Relaxed structures from a DFT study of Ir on Hf's site in HfO2 (P21/c)

They can include metastable forms and reference structures, such as a clean host or a free molecule. Learned potentials proposed many of the starting structures, and made any amorphous part.

A periodic cell (Hf47IrO96, charge -3), relaxed in HSE06:
144
Lattice="-4.2489 10.3633 -5.2169 4.2489 10.3633 5.2169 11.0918 -5.1816 -5.2374" pbc="T T T"
O 5.917 6.682 -7.752
O 6.704 9.086 -7.727
O 6.485 3.692 -7.648
O 8.474 0.84 -7.049
O 3.298 6.008 -7
O 8.482 11.253 -7.031
Hf 5.139 4.994 -6.788
O 8.418 6.027 -6.793
Hf 5.093 10.141 -6.759
Hf 7.292 2.358 -6.339
Hf 2.188 7.545 -6.308
Hf 7.268 7.527 -6.328
O 9.048 3.399 -6.102
O -1.124 8.55 -6.121
O 9.004 -1.708 -6.021
O 3.9 3.483 -6.018
O 3.905 8.633 -6.027
O 9.026 8.646 -6.045
O 10.677 -3.849 -5.38
O 5.736 1.252 -5.354
O 10.851 1.258 -5.356
O 10.854 6.429 -5.351
O 0.63 6.417 -5.331
O 5.718 6.417 -5.25
O 0.62 11.626 -5.333
O 5.73 11.623 -5.349
O 10.855 11.562 -5.346
O 6.233 3.921 -5.084
O 1.123 9.113 -5.12
O 6.194 9.118 -5.114
Ir -3.106 10.574 -4.593
O 8.049 1.727 -4.417
O 2.916 6.912 -4.398
O 2.925 12.084 -4.42
O 8.026 12.084 -4.422
O 7.988 6.979 -4.332
O -2.208 12.323 -4.258
Hf 4.656 2.823 -4.155
Hf 9.77 2.812 -4.173
Hf -0.464 8.007 -4.15
Hf 9.754 7.966 -4.156
Hf 4.647 13.162 -4.15
Hf 9.805 -2.415 -4.084
Hf 4.648 7.98 -4.138
Hf -0.454 13.21 -4.116
Hf 9.75 13.183 -4.097
Hf 6.89 0.213 -3.709
Hf 11.99 0.225 -3.72
Hf 1.745 5.39 -3.681
Hf 6.865 5.405 -3.696
Hf 11.989 5.383 -3.714
Hf 1.735 10.572 -3.694
Hf 6.875 10.573 -3.716
Hf 11.991 10.562 -3.726
Hf 6.864 15.771 -3.693
O -1.565 9.61 -3.593
O 8.602 4.332 -3.453
O 8.601 -0.865 -3.413
O 3.474 4.316 -3.409
O 3.474 9.502 -3.422
O 8.598 9.504 -3.438
O 3.479 14.675 -3.431
O 8.547 14.689 -3.427
O 10.416 11.612 -2.76
O 5.345 1.341 -2.744
O 10.417 1.351 -2.748
O 0.184 6.515 -2.725
O 5.294 6.528 -2.692
O 10.412 6.493 -2.744
O 0.202 11.721 -2.715
O 5.308 11.692 -2.743
O 5.272 16.885 -2.733
O 5.796 -1.335 -2.513
O 0.669 3.822 -2.491
O 10.894 3.848 -2.517
O 5.778 3.853 -2.494
O 0.666 9.023 -2.525
O 5.787 9.026 -2.509
O 10.896 8.99 -2.517
O 0.684 14.22 -2.48
O 5.767 14.201 -2.509
O 2.659 1.007 -1.962
O 7.618 0.861 -1.803
O 7.596 6.019 -1.779
O 12.731 6.049 -1.83
O 2.49 6.059 -1.796
O 2.507 11.232 -1.814
O 7.62 11.226 -1.829
O 2.488 16.357 -1.792
Hf 9.347 10.137 -1.551
Hf -1.039 10.198 -1.619
Hf 4.216 -0.214 -1.546
Hf -0.888 4.933 -1.51
Hf 4.216 4.975 -1.519
Hf 9.335 4.966 -1.541
Hf 4.222 10.151 -1.54
Hf -0.901 15.329 -1.507
Hf 4.217 15.315 -1.521
Hf 6.434 2.371 -1.097
Hf 11.56 2.389 -1.098
Hf 11.582 7.543 -1.094
Hf 1.298 7.585 -1.094
Hf 6.435 7.555 -1.088
Hf 1.318 12.723 -1.074
Hf 6.467 12.747 -1.104
Hf 1.33 17.921 -1.096
Hf 1.381 2.304 -1
O 8.164 3.441 -0.834
O 3.077 3.479 -0.799
O 13.209 3.505 -0.795
O 8.16 8.624 -0.832
O 3.043 8.653 -0.815
O 3.057 13.801 -0.802
O 4.865 6.444 -0.102
O 9.973 6.438 -0.135
O 4.887 11.619 -0.129
O 0.155 19.26 0.05
O 0.241 3.948 0.121
O 5.392 3.945 0.107
O 10.444 3.933 0.101
O 0.24 9.102 0.112
O 5.358 9.109 0.085
O 10.461 9.115 0.095
O 0.258 14.255 0.121
O 5.358 14.276 0.117
O 7.21 12.075 0.736
O 2.057 6.944 0.804
O 7.173 6.916 0.811
O 12.251 6.936 0.82
O 2.088 12.058 0.8
O 2.075 17.267 0.804
Hf 3.789 8 1.082
Hf 8.91 7.989 1.07
Hf 3.806 13.15 1.1
Hf 6.008 5.4 1.53
Hf 6.027 10.596 1.504
O 2.68 4.429 1.778
O 2.629 9.489 1.825
O 7.746 9.498 1.767
O 2.618 14.648 1.804
O 4.453 6.543 2.503
O 4.472 11.663 2.484
O 4.975 9.034 2.688
Hf 3.411 10.141 3.73

A periodic cell (Hf47IrO96, charge +1, net moment 2 μB), relaxed in HSE06:
144
Lattice="-4.2489 10.3633 -5.2169 4.2489 10.3633 5.2169 11.0918 -5.1816 -5.2374" pbc="T T T"
Hf 7.743 5.404 -8.928
O 6.161 6.515 -7.946
O 6.649 3.866 -7.695
O 6.636 9.032 -7.729
O 8.493 6.07 -7.054
O 8.487 11.253 -7.058
O 8.487 0.882 -7.047
O 3.368 6.046 -7.033
Hf 5.1 5.011 -6.761
Hf 5.065 10.154 -6.763
Hf 7.315 2.382 -6.321
Hf 2.189 7.568 -6.316
Hf 7.318 7.56 -6.307
O 9.022 -1.709 -6.034
O 3.895 3.449 -6.007
O 8.999 3.488 -6.03
O 3.904 8.642 -6.032
O -1.205 8.665 -6.015
O 9.017 8.66 -6.024
O 10.856 1.258 -5.369
O 10.859 6.437 -5.355
O 0.634 11.62 -5.361
O 5.735 11.623 -5.35
O 10.85 -3.919 -5.343
O 5.628 1.321 -5.339
O 0.638 6.425 -5.33
O 5.759 6.415 -5.335
O 10.852 11.622 -5.339
O 1.112 9.097 -5.111
O 6.208 9.105 -5.119
O 6.142 3.857 -5.039
O 8.04 1.712 -4.461
O 2.969 6.844 -4.452
O 8.054 6.898 -4.432
O -2.172 12.072 -4.43
O 2.936 12.092 -4.425
O 8.05 12.075 -4.438
Ir 4.564 2.74 -4.339
Hf 9.77 2.811 -4.156
Hf 4.646 13.18 -4.157
Hf 9.758 -2.361 -4.146
Hf -0.458 7.993 -4.133
Hf 4.658 7.984 -4.141
Hf 9.764 7.982 -4.148
Hf -0.466 13.169 -4.125
Hf 9.757 13.171 -4.141
Hf 11.984 0.211 -3.712
Hf 6.852 0.258 -3.7
Hf 1.762 5.383 -3.727
Hf 6.866 5.382 -3.666
Hf 11.989 5.39 -3.72
Hf 1.767 10.586 -3.715
Hf 6.862 10.579 -3.719
Hf 11.985 10.578 -3.713
Hf 6.874 15.771 -3.712
O 3.599 4.147 -3.478
O 8.567 -0.857 -3.426
O 8.597 4.307 -3.42
O -1.64 9.485 -3.406
O 3.469 9.471 -3.419
O 8.575 9.489 -3.419
O 3.484 14.688 -3.415
O 8.577 14.659 -3.392
O 5.269 1.487 -2.809
O 10.411 1.336 -2.748
O 0.222 6.494 -2.748
O 5.304 6.534 -2.725
O 10.435 6.517 -2.743
O 0.202 11.693 -2.733
O 5.284 11.696 -2.737
O 10.423 11.704 -2.724
O 5.318 16.9 -2.729
O 5.774 -1.29 -2.508
O 0.69 3.846 -2.51
O 10.908 3.848 -2.52
O 0.672 9.014 -2.502
O 5.786 9.04 -2.503
O 10.89 9.034 -2.515
O 0.671 14.216 -2.481
O 5.788 14.209 -2.508
O 5.91 3.993 -2.352
O 2.546 6.013 -1.885
O 2.495 0.88 -1.828
O 7.574 0.88 -1.824
O 7.66 6.106 -1.828
O 12.733 6.063 -1.83
O 2.506 11.228 -1.816
O 7.604 11.265 -1.833
O 2.508 16.426 -1.802
Hf 9.307 10.148 -1.559
Hf 4.205 -0.199 -1.53
Hf 4.279 4.946 -1.498
Hf -0.891 4.964 -1.527
Hf 9.348 4.98 -1.541
Hf -0.883 10.147 -1.527
Hf 4.206 10.126 -1.534
Hf -0.893 15.332 -1.517
Hf 4.215 15.336 -1.533
Hf 1.332 2.382 -1.086
Hf 6.438 2.425 -1.105
Hf 11.554 2.379 -1.105
Hf 1.346 7.523 -1.115
Hf 6.445 7.56 -1.093
Hf 11.557 7.568 -1.108
Hf 1.332 12.738 -1.09
Hf 6.362 12.718 -1.141
Hf 1.326 17.925 -1.073
O 3.05 3.47 -0.808
O 8.179 3.472 -0.807
O 13.266 3.475 -0.803
O 3.046 8.62 -0.815
O 8.142 8.672 -0.801
O 3.063 13.818 -0.808
O 4.889 6.422 -0.112
O 9.992 6.465 -0.128
O 4.906 11.604 -0.112
O 0.24 3.927 0.11
O 10.479 3.941 0.099
O 0.244 9.094 0.102
O 5.338 9.091 0.115
O 10.46 9.165 0.085
O 0.245 14.286 0.118
O 5.376 14.266 0.103
O 0.236 19.469 0.129
O 5.345 3.916 0.157
O 2.087 6.863 0.763
O 7.192 6.909 0.797
O 12.299 6.906 0.787
O 7.226 12.049 0.77
O 2.083 12.071 0.793
O 2.079 17.26 0.799
Hf 3.777 7.975 1.084
Hf 8.904 8.006 1.069
Hf 3.781 13.166 1.089
Hf 6.013 5.406 1.532
Hf 5.985 10.535 1.543
O 2.602 4.296 1.821
O 2.611 9.476 1.812
O 7.715 9.494 1.806
O 2.613 14.668 1.808
O 4.444 6.525 2.503
O 4.435 11.696 2.493
O 4.928 9.04 2.726
Hf 3.347 10.156 3.705

A periodic cell (Hf47IrO96, charge +1), relaxed in HSE06:
144
Lattice="-4.2489 10.3633 -5.2169 4.2489 10.3633 5.2169 11.0918 -5.1816 -5.2374" pbc="T T T"
Hf 7.752 5.373 -8.952
O 6.188 6.504 -7.965
O 6.646 3.845 -7.731
O 6.653 9.025 -7.729
O 8.498 6.032 -7.069
O 8.473 0.867 -7.04
O 3.37 6.057 -7.041
O 8.497 11.238 -7.046
Hf 5.087 4.966 -6.755
Hf 5.088 10.151 -6.756
Hf 7.3 2.378 -6.318
Hf 7.312 7.548 -6.329
Hf 2.203 7.555 -6.312
O 9.022 -1.719 -6.033
O 3.903 3.469 -6.027
O 9.009 3.469 -6.02
O 9.027 8.641 -6.044
O 3.892 8.661 -6.024
O -1.191 8.691 -5.869
O 10.859 -3.935 -5.354
O 10.854 1.246 -5.355
O 5.74 6.442 -5.352
O 10.85 6.43 -5.356
O 5.74 1.258 -5.343
O 0.562 6.51 -5.281
O 0.65 11.612 -5.34
O 5.742 11.624 -5.344
O 10.939 11.626 -5.333
O 6.215 3.926 -5.118
O 1.075 9.065 -5.086
O 6.218 9.101 -5.124
O 8.058 6.886 -4.452
O 8.055 1.714 -4.431
O 2.94 6.886 -4.441
O -2.167 12.065 -4.428
O 2.942 12.092 -4.422
O 8.065 12.064 -4.446
Hf 9.765 2.805 -4.157
Ir -0.432 7.986 -4.186
Hf 9.765 7.986 -4.154
Hf 9.77 -2.383 -4.146
Hf 4.645 2.812 -4.145
Hf 4.655 7.986 -4.146
Hf -0.463 13.168 -4.136
Hf 4.662 13.178 -4.141
Hf 9.759 13.172 -4.141
Hf 6.88 0.215 -3.707
Hf 11.988 0.206 -3.711
Hf 1.747 5.416 -3.697
Hf 6.876 5.399 -3.711
Hf 11.988 5.398 -3.726
Hf 1.775 10.596 -3.712
Hf 6.873 10.576 -3.711
Hf 12.003 10.57 -3.693
Hf 6.872 15.76 -3.707
O 8.59 -0.879 -3.421
O 3.461 4.307 -3.416
O 8.588 4.302 -3.419
O -1.627 9.419 -3.406
O 3.473 9.49 -3.424
O 8.583 9.475 -3.415
O 3.467 14.676 -3.4
O 8.583 14.665 -3.423
O 5.299 1.331 -2.731
O 10.427 1.332 -2.74
O 5.302 6.513 -2.735
O 10.424 6.522 -2.739
O 0.148 6.571 -2.748
O 0.613 8.94 -2.656
O 0.196 11.678 -2.735
O 5.303 11.696 -2.735
O 10.422 11.697 -2.744
O 5.304 16.88 -2.709
O 5.786 -1.323 -2.486
O 5.781 3.849 -2.507
O 10.909 3.848 -2.536
O 0.665 3.868 -2.501
O 5.783 9.028 -2.507
O 10.913 9.044 -2.516
O 0.674 14.207 -2.496
O 5.78 14.213 -2.511
O 2.506 0.871 -1.813
O 7.619 0.881 -1.821
O 2.472 6.037 -1.814
O 7.627 6.07 -1.832
O 12.73 6.055 -1.836
O 2.474 11.202 -1.813
O 7.621 11.248 -1.833
O 2.51 16.46 -1.804
Hf 4.232 -0.181 -1.535
Hf -0.909 4.962 -1.519
Hf 4.216 4.963 -1.536
Hf 9.339 4.971 -1.545
Hf -0.912 10.127 -1.547
Hf 4.22 10.144 -1.533
Hf 9.331 10.151 -1.537
Hf -0.885 15.326 -1.523
Hf 4.199 15.336 -1.534
Hf 1.324 2.381 -1.089
Hf 6.453 2.39 -1.099
Hf 11.559 2.374 -1.109
Hf 1.321 7.54 -1.088
Hf 6.442 7.556 -1.096
Hf 11.554 7.557 -1.1
Hf 1.317 12.731 -1.086
Hf 6.441 12.74 -1.103
Hf 1.318 17.94 -1.078
O 3.046 3.459 -0.804
O 8.158 3.48 -0.804
O 13.281 3.457 -0.823
O 3.029 8.637 -0.824
O 8.142 8.669 -0.786
O 3.035 13.826 -0.812
O 4.869 6.44 -0.123
O 9.983 6.44 -0.12
O 4.871 11.632 -0.128
O 0.243 3.916 0.115
O 5.352 3.928 0.107
O 10.478 3.926 0.09
O 0.259 9.105 0.054
O 5.339 9.111 0.107
O 10.463 9.103 0.106
O 0.239 14.289 0.117
O 5.345 14.332 0.092
O 0.24 19.462 0.113
O 2.07 6.89 0.788
O 7.187 6.888 0.784
O 12.302 6.893 0.78
O 2.074 12.083 0.794
O 7.187 12.067 0.785
O 2.184 17.304 0.842
Hf 3.781 7.983 1.075
Hf 8.897 7.985 1.081
Hf 3.789 13.173 1.072
Hf 6.001 5.402 1.516
Hf 6.003 10.58 1.517
O 2.616 4.302 1.812
O 2.619 9.494 1.796
O 2.608 14.665 1.809
O 7.69 9.442 1.862
O 4.441 6.52 2.497
O 4.449 11.703 2.487
O 4.932 9.026 2.733
Hf 3.347 10.151 3.689

A periodic cell (Hf47IrO96, net moment 1 μB), relaxed in HSE06:
144
Lattice="-4.2489 10.3633 -5.2169 4.2489 10.3633 5.2169 11.0918 -5.1816 -5.2374" pbc="T T T"
Ir 7.793 5.306 -8.739
O 6.214 6.448 -7.998
O 6.715 3.859 -7.735
O 6.639 9.009 -7.736
O 8.495 0.893 -7.053
O 8.527 6.099 -7.089
O 3.382 6.066 -7.04
O 8.482 11.238 -7.043
Hf 5.084 4.97 -6.758
Hf 5.078 10.148 -6.763
Hf 7.323 2.368 -6.306
Hf 2.192 7.56 -6.31
Hf 7.301 7.579 -6.328
O 8.982 -1.674 -6.025
O 3.909 3.47 -6.026
O 9.019 3.496 -6.025
O -1.195 8.642 -6.017
O 3.905 8.649 -6.022
O 9.015 8.655 -6.03
O 10.727 -3.797 -5.48
O 10.849 1.27 -5.355
O 10.851 6.442 -5.354
O 5.74 6.451 -5.366
O 10.86 11.654 -5.352
O 5.747 1.256 -5.341
O 0.619 6.441 -5.336
O 0.623 11.611 -5.333
O 5.746 11.625 -5.349
O 6.215 3.929 -5.121
O 1.112 9.1 -5.107
O 6.223 9.107 -5.124
O 8.059 6.881 -4.463
O 8.06 1.714 -4.434
O 2.938 6.886 -4.424
O -2.236 11.984 -4.404
O 2.941 12.075 -4.427
O 8.066 12.09 -4.435
Hf 9.788 -2.402 -4.177
Hf 9.791 13.209 -4.159
Hf 4.654 2.799 -4.143
Hf 9.771 2.81 -4.145
Hf -0.454 7.967 -4.147
Hf 4.652 7.986 -4.141
Hf 9.762 7.995 -4.148
Hf -0.525 13.123 -4.121
Hf 4.653 13.174 -4.145
Hf 6.88 0.205 -3.703
Hf 11.981 0.216 -3.716
Hf 1.761 5.384 -3.695
Hf 6.872 5.398 -3.709
Hf 11.991 5.405 -3.706
Hf 1.763 10.58 -3.707
Hf 6.879 10.592 -3.716
Hf 11.984 10.591 -3.709
Hf 6.875 15.764 -3.707
O 8.588 -0.879 -3.42
O 3.465 4.282 -3.397
O 8.582 4.301 -3.417
O -1.644 9.481 -3.403
O 3.47 9.482 -3.415
O 8.583 9.487 -3.422
O 3.465 14.668 -3.413
O 8.589 14.663 -3.405
O 5.307 1.332 -2.73
O 10.423 1.332 -2.739
O 0.202 6.508 -2.729
O 5.301 6.506 -2.737
O 10.408 6.524 -2.742
O 0.196 11.68 -2.72
O 5.307 11.698 -2.741
O 10.421 11.724 -2.732
O 5.31 16.877 -2.729
O 5.785 -1.336 -2.503
O 0.66 3.831 -2.498
O 5.783 3.845 -2.5
O 10.899 3.849 -2.513
O 0.655 9.02 -2.501
O 5.784 9.027 -2.511
O 10.893 9.043 -2.511
O 0.656 14.201 -2.496
O 5.781 14.215 -2.508
O 2.508 0.871 -1.835
O 7.617 0.877 -1.819
O 2.5 6.036 -1.803
O 7.62 6.064 -1.833
O 12.707 6.058 -1.831
O 2.5 11.234 -1.813
O 7.617 11.243 -1.83
O 2.495 16.429 -1.817
Hf 4.215 -0.214 -1.532
Hf 4.206 4.935 -1.51
Hf -0.892 4.96 -1.521
Hf 9.332 4.968 -1.538
Hf -0.845 10.142 -1.504
Hf 4.22 10.145 -1.534
Hf 9.327 10.152 -1.535
Hf -0.892 15.338 -1.523
Hf 4.212 15.334 -1.536
Hf 1.296 2.327 -1.078
Hf 6.433 2.376 -1.088
Hf 11.568 2.38 -1.097
Hf 1.334 7.544 -1.088
Hf 6.432 7.55 -1.098
Hf 11.547 7.567 -1.098
Hf 1.331 12.745 -1.09
Hf 6.44 12.741 -1.102
Hf 1.333 17.941 -1.088
O 3.011 3.438 -0.765
O 8.148 3.473 -0.805
O 13.293 3.473 -0.818
O 3.041 8.641 -0.807
O 8.145 8.65 -0.811
O 3.04 13.832 -0.807
O 4.868 6.425 -0.123
O 9.981 6.438 -0.126
O 4.877 11.622 -0.137
O 0.237 3.947 0.112
O 5.327 3.903 0.118
O 10.472 3.928 0.099
O 0.251 9.11 0.113
O 5.347 9.1 0.105
O 10.452 9.106 0.102
O 0.232 14.303 0.115
O 5.353 14.291 0.103
O 0.255 19.586 0.149
O 2.07 6.894 0.799
O 7.179 6.886 0.784
O 12.29 6.902 0.785
O 2.066 12.091 0.798
O 7.194 12.07 0.774
O 2.072 17.268 0.795
Hf 3.781 7.995 1.09
Hf 8.892 7.982 1.072
Hf 3.789 13.173 1.08
Hf 5.99 5.386 1.513
Hf 6.013 10.576 1.504
O 2.592 4.292 1.823
O 2.609 9.497 1.804
O 7.721 9.477 1.803
O 2.605 14.675 1.805
O 4.434 6.512 2.489
O 4.452 11.681 2.453
O 4.917 9.028 2.725
Hf 3.362 10.187 3.706

A periodic cell (Hf47IrO96, charge -1), relaxed in HSE06:
144
Lattice="-4.2489 10.3633 -5.2169 4.2489 10.3633 5.2169 11.0918 -5.1816 -5.2374" pbc="T T T"
Ir 7.817 5.277 -8.67
O 6.161 6.479 -7.988
O 6.691 3.817 -7.712
O 6.651 9.023 -7.737
O 8.494 0.891 -7.06
O 3.371 6.053 -7.039
O 8.533 6.106 -7
O 8.482 11.245 -7.046
Hf 5.104 4.979 -6.774
Hf 5.08 10.144 -6.767
Hf 7.315 2.359 -6.312
Hf 2.194 7.553 -6.315
Hf 7.298 7.573 -6.34
O 8.956 -1.649 -6.024
O 3.914 3.472 -6.031
O 9.018 3.474 -6.03
O -1.18 8.621 -6.044
O 3.91 8.639 -6.028
O 9.012 8.667 -6.029
O 10.668 -3.735 -5.569
O 10.848 1.271 -5.357
O 5.739 6.449 -5.357
O 10.856 6.444 -5.354
O 5.743 11.629 -5.353
O 10.856 11.65 -5.354
O 5.744 1.255 -5.344
O 0.634 6.424 -5.346
O 0.62 11.607 -5.334
O 6.218 3.932 -5.115
O 1.124 9.098 -5.117
O 6.217 9.116 -5.125
O 8.057 1.711 -4.426
O 2.937 6.889 -4.42
O 8.038 6.912 -4.434
O -2.248 12.008 -4.388
O 2.938 12.077 -4.427
O 8.065 12.094 -4.439
Hf 9.799 -2.419 -4.177
Hf 9.768 2.809 -4.151
Hf 9.759 7.994 -4.154
Hf 4.649 13.172 -4.15
Hf 9.803 13.225 -4.166
Hf 4.658 2.804 -4.148
Hf -0.444 7.974 -4.147
Hf 4.655 7.987 -4.144
Hf -0.547 13.113 -4.124
Hf 6.883 0.199 -3.703
Hf 11.979 0.218 -3.718
Hf 1.761 5.381 -3.695
Hf 6.871 5.403 -3.711
Hf 11.984 5.405 -3.716
Hf 1.757 10.574 -3.705
Hf 6.883 10.596 -3.723
Hf 11.986 10.594 -3.716
Hf 6.875 15.765 -3.71
O 8.589 -0.885 -3.418
O 3.467 4.285 -3.4
O 8.583 4.309 -3.427
O -1.544 9.471 -3.423
O 3.481 9.493 -3.426
O 8.585 9.495 -3.426
O 3.464 14.671 -3.422
O 8.584 14.666 -3.413
O 5.309 1.331 -2.732
O 10.419 1.334 -2.743
O 0.204 6.506 -2.729
O 5.299 6.508 -2.734
O 10.395 6.521 -2.749
O 0.202 11.684 -2.719
O 5.312 11.7 -2.749
O 10.417 11.706 -2.741
O 5.304 16.876 -2.736
O 5.788 -1.341 -2.508
O 0.659 3.826 -2.497
O 5.782 3.844 -2.5
O 10.894 3.848 -2.519
O 0.715 9.017 -2.495
O 5.788 9.025 -2.513
O 10.891 9.037 -2.518
O 0.655 14.204 -2.494
O 5.777 14.214 -2.511
O 2.508 0.862 -1.833
O 7.613 0.868 -1.814
O 2.502 6.034 -1.803
O 7.611 6.051 -1.823
O 12.69 6.055 -1.842
O 2.51 11.239 -1.817
O 7.616 11.24 -1.829
O 2.486 16.421 -1.814
Hf 4.216 -0.22 -1.532
Hf 4.207 4.933 -1.509
Hf -0.894 4.954 -1.52
Hf 9.331 4.969 -1.543
Hf -0.867 10.128 -1.528
Hf 4.224 10.147 -1.541
Hf 9.329 10.151 -1.542
Hf -0.892 15.34 -1.523
Hf 4.206 15.334 -1.539
Hf 1.293 2.313 -1.065
Hf 6.428 2.373 -1.087
Hf 11.568 2.383 -1.099
Hf 1.336 7.547 -1.091
Hf 6.43 7.548 -1.098
Hf 11.548 7.568 -1.101
Hf 1.326 12.741 -1.093
Hf 6.448 12.747 -1.107
Hf 1.324 17.957 -1.083
O 3.013 3.441 -0.772
O 8.15 3.465 -0.816
O 13.271 3.486 -0.822
O 3.052 8.639 -0.812
O 8.145 8.643 -0.821
O 3.043 13.828 -0.811
O 4.885 11.621 -0.15
O 4.866 6.425 -0.121
O 9.974 6.438 -0.132
O 5.331 3.903 0.114
O 10.465 3.931 0.096
O 0.236 3.955 0.112
O 0.245 9.108 0.106
O 5.353 9.101 0.099
O 10.446 9.108 0.098
O 0.236 14.303 0.112
O 5.356 14.283 0.104
O 0.231 19.575 0.119
O 2.07 6.901 0.8
O 7.173 6.891 0.788
O 12.279 6.906 0.782
O 2.071 12.087 0.794
O 7.197 12.075 0.772
O 2.07 17.273 0.794
Hf 3.781 7.999 1.089
Hf 8.892 7.981 1.068
Hf 3.793 13.169 1.078
Hf 5.984 5.385 1.516
Hf 6.017 10.576 1.495
O 2.597 4.306 1.818
O 2.604 9.498 1.797
O 7.731 9.485 1.791
O 2.607 14.672 1.801
O 4.464 11.672 2.426
O 4.432 6.52 2.49
O 4.921 9.032 2.711
Hf 3.361 10.194 3.704

A periodic cell (Hf47IrO96, charge -2, net moment 1 μB), relaxed in HSE06:
144
Lattice="-4.2489 10.3633 -5.2169 4.2489 10.3633 5.2169 11.0918 -5.1816 -5.2374" pbc="T T T"
O 5.932 6.67 -7.769
O 6.495 3.7 -7.661
O 6.699 9.08 -7.73
O 8.472 0.844 -7.046
O 3.303 6.006 -7.008
O 8.487 11.255 -7.042
Hf 5.136 4.992 -6.79
O 8.454 6.064 -6.839
Hf 5.094 10.137 -6.758
Hf 7.288 2.364 -6.335
Hf 2.194 7.544 -6.313
Hf 7.272 7.526 -6.328
O 9.034 3.411 -6.08
O -1.169 8.595 -6.084
O 9.017 -1.724 -6.032
O 3.901 3.476 -6.018
O 3.907 8.632 -6.03
O 9.017 8.662 -6.031
O 10.743 -3.882 -5.377
O 5.734 1.252 -5.351
O 10.85 1.253 -5.353
O 10.853 11.587 -5.354
O 0.627 6.425 -5.337
O 5.722 6.416 -5.259
O 10.858 6.438 -5.345
O 0.62 11.626 -5.336
O 5.735 11.622 -5.35
O 6.233 3.921 -5.091
O 1.114 9.112 -5.124
O 6.195 9.119 -5.113
O 8.046 1.723 -4.414
O 2.919 6.914 -4.406
Ir -3.101 10.557 -4.442
O 2.925 12.084 -4.421
O 8.034 12.086 -4.422
O 7.998 6.965 -4.344
O -2.173 12.245 -4.34
Hf 4.657 2.822 -4.155
Hf 9.764 2.808 -4.166
Hf 9.749 7.976 -4.156
Hf 9.796 -2.417 -4.09
Hf -0.462 8 -4.146
Hf 4.652 7.982 -4.139
Hf -0.421 13.209 -4.122
Hf 4.648 13.16 -4.15
Hf 9.757 13.176 -4.105
Hf 6.888 0.211 -3.709
Hf 11.987 0.219 -3.718
Hf 1.752 5.4 -3.692
Hf 6.866 5.403 -3.697
Hf 11.97 5.39 -3.726
Hf 1.74 10.568 -3.693
Hf 6.873 10.575 -3.712
Hf 11.99 10.564 -3.725
Hf 6.866 15.765 -3.698
O -1.566 9.576 -3.522
O 8.601 -0.871 -3.419
O 3.473 4.317 -3.413
O 8.602 4.329 -3.447
O 3.475 9.5 -3.422
O 8.593 9.503 -3.43
O 3.482 14.674 -3.432
O 8.555 14.685 -3.44
O 10.414 11.617 -2.763
O 5.331 1.335 -2.741
O 10.418 1.346 -2.744
O 0.184 6.513 -2.726
O 5.295 6.526 -2.698
O 10.41 6.498 -2.742
O 0.203 11.724 -2.718
O 5.307 11.692 -2.74
O 5.276 16.882 -2.736
O 5.793 -1.339 -2.515
O 0.678 3.831 -2.49
O 5.778 3.849 -2.497
O 10.9 3.847 -2.516
O 0.674 9.023 -2.52
O 5.787 9.027 -2.506
O 10.898 8.997 -2.519
O 0.688 14.222 -2.491
O 5.772 14.198 -2.51
O 2.598 0.957 -1.895
O 7.617 0.857 -1.807
O 7.597 6.022 -1.781
O 12.725 6.048 -1.835
O 2.493 6.062 -1.806
O 2.506 11.232 -1.813
O 7.617 11.227 -1.82
O 2.5 16.375 -1.804
Hf -1.015 10.189 -1.583
Hf 4.225 -0.217 -1.544
Hf -0.899 4.944 -1.512
Hf 4.216 4.978 -1.529
Hf 9.334 4.965 -1.54
Hf 9.343 10.14 -1.548
Hf 4.221 10.151 -1.538
Hf -0.905 15.325 -1.512
Hf 4.227 15.317 -1.527
Hf 1.352 2.362 -1.064
Hf 6.44 2.367 -1.102
Hf 11.554 2.382 -1.101
Hf 1.302 7.579 -1.095
Hf 6.438 7.557 -1.092
Hf 11.57 7.551 -1.096
Hf 1.321 12.728 -1.079
Hf 6.464 12.746 -1.098
Hf 1.329 17.898 -1.104
O 8.164 3.44 -0.833
O 3.061 3.483 -0.803
O 13.239 3.483 -0.807
O 3.043 8.649 -0.814
O 8.161 8.628 -0.827
O 3.054 13.81 -0.806
O 4.868 6.443 -0.107
O 9.975 6.439 -0.133
O 4.883 11.619 -0.124
O 0.246 3.932 0.116
O 5.383 3.94 0.103
O 10.451 3.929 0.097
O 0.232 9.105 0.109
O 5.357 9.109 0.094
O 10.467 9.111 0.092
O 0.255 14.269 0.113
O 5.355 14.283 0.114
O 0.2 19.329 0.057
O 2.064 6.926 0.798
O 7.175 6.918 0.808
O 12.263 6.924 0.807
O 2.085 12.064 0.799
O 7.197 12.08 0.766
O 2.073 17.261 0.797
Hf 3.787 7.991 1.074
Hf 8.909 7.987 1.069
Hf 3.798 13.157 1.086
Hf 6.016 5.402 1.521
Hf 6.022 10.589 1.507
O 2.655 4.372 1.79
O 2.613 9.49 1.808
O 7.738 9.497 1.778
O 2.622 14.656 1.804
O 4.454 6.531 2.493
O 4.464 11.68 2.492
O 4.943 9.034 2.702
Hf 3.356 10.135 3.687
